Tetragonal NbTeF2 from first principles

This crystal was built from NbSF2 (P4/mmm; itself a randomly generated crystal) by replacing S by Te.

How was it computed?
PBEsol: plane-wave DFT (VASP), gave the structure
SevenNet-l3i5: machine-learned potential, relaxed for itself
SCAN: meta-GGA DFT (VASP), relaxed for itself

Computing times, on virtual CPUs of a shared server
Method | k-points | One run
PBEsol (VASP) | 9×9×8 | 54 s on 1 CPU
SCAN (VASP) | 9×9×8 | 3.6 min on 1 CPU
SevenNet-l3i5 | n/a | 1.9 s on 1 CPU
One run is the wall time to compute the 4-atom cell from scratch, at fixed geometry with those k-points, plus any analysis of its bands, orbitals and charges, which differs between methods.

The density of states is a broadened average over interpolated bands, and can be 20% or more from the value at the Fermi level itself. The Fermi velocity is from interpolated bands, which at times puts it 10 to 20% too low.

Where are the atoms?
The crystal is tetragonal (P4/mmm). Its primitive cell in extended XYZ format, in Å:
4
Lattice="-4.0436 0 0 0 -4.0436 0 0 0 5.3768" pbc="T T T"
F -2.022 0 2.688
F 0 -2.022 2.688
Te -2.022 -2.022 0
Nb -2.022 -2.022 2.688

What does the calculation predict?
Property | Method and value
Formation energy (eV/atom) | PBEsol gives −1.768, SevenNet-l3i5 gives −1.711
Volume per atom (Å³) | PBEsol gives 21.98, SevenNet-l3i5 gives 23.34, SCAN gives 22.77
Bulk modulus (GPa) | PBEsol gives 92, SevenNet-l3i5 gives 84
Density of states at E_F (states/eV per atom) | PBEsol gives 0.56, SCAN gives 0.60
Shear modulus (GPa) | PBEsol gives 37, SevenNet-l3i5 gives 34
Debye temperature from elasticity (K) | PBEsol gives 327, SevenNet-l3i5 gives 318
Highest phonon at Γ (cm⁻¹) | PBEsol gives 536, SevenNet-l3i5 gives 460
Mean Fermi velocity (10⁵ m/s) | PBEsol gives 4.7, SCAN gives 4.4

It has no band gap in PBEsol, and the states at the Fermi level are mainly Nb d.

What is known of its stability?
At 0 K, PBEsol finds no imaginary vibration at the zone centre, though SevenNet-l3i5 finds a vibration that is very soft or unstable.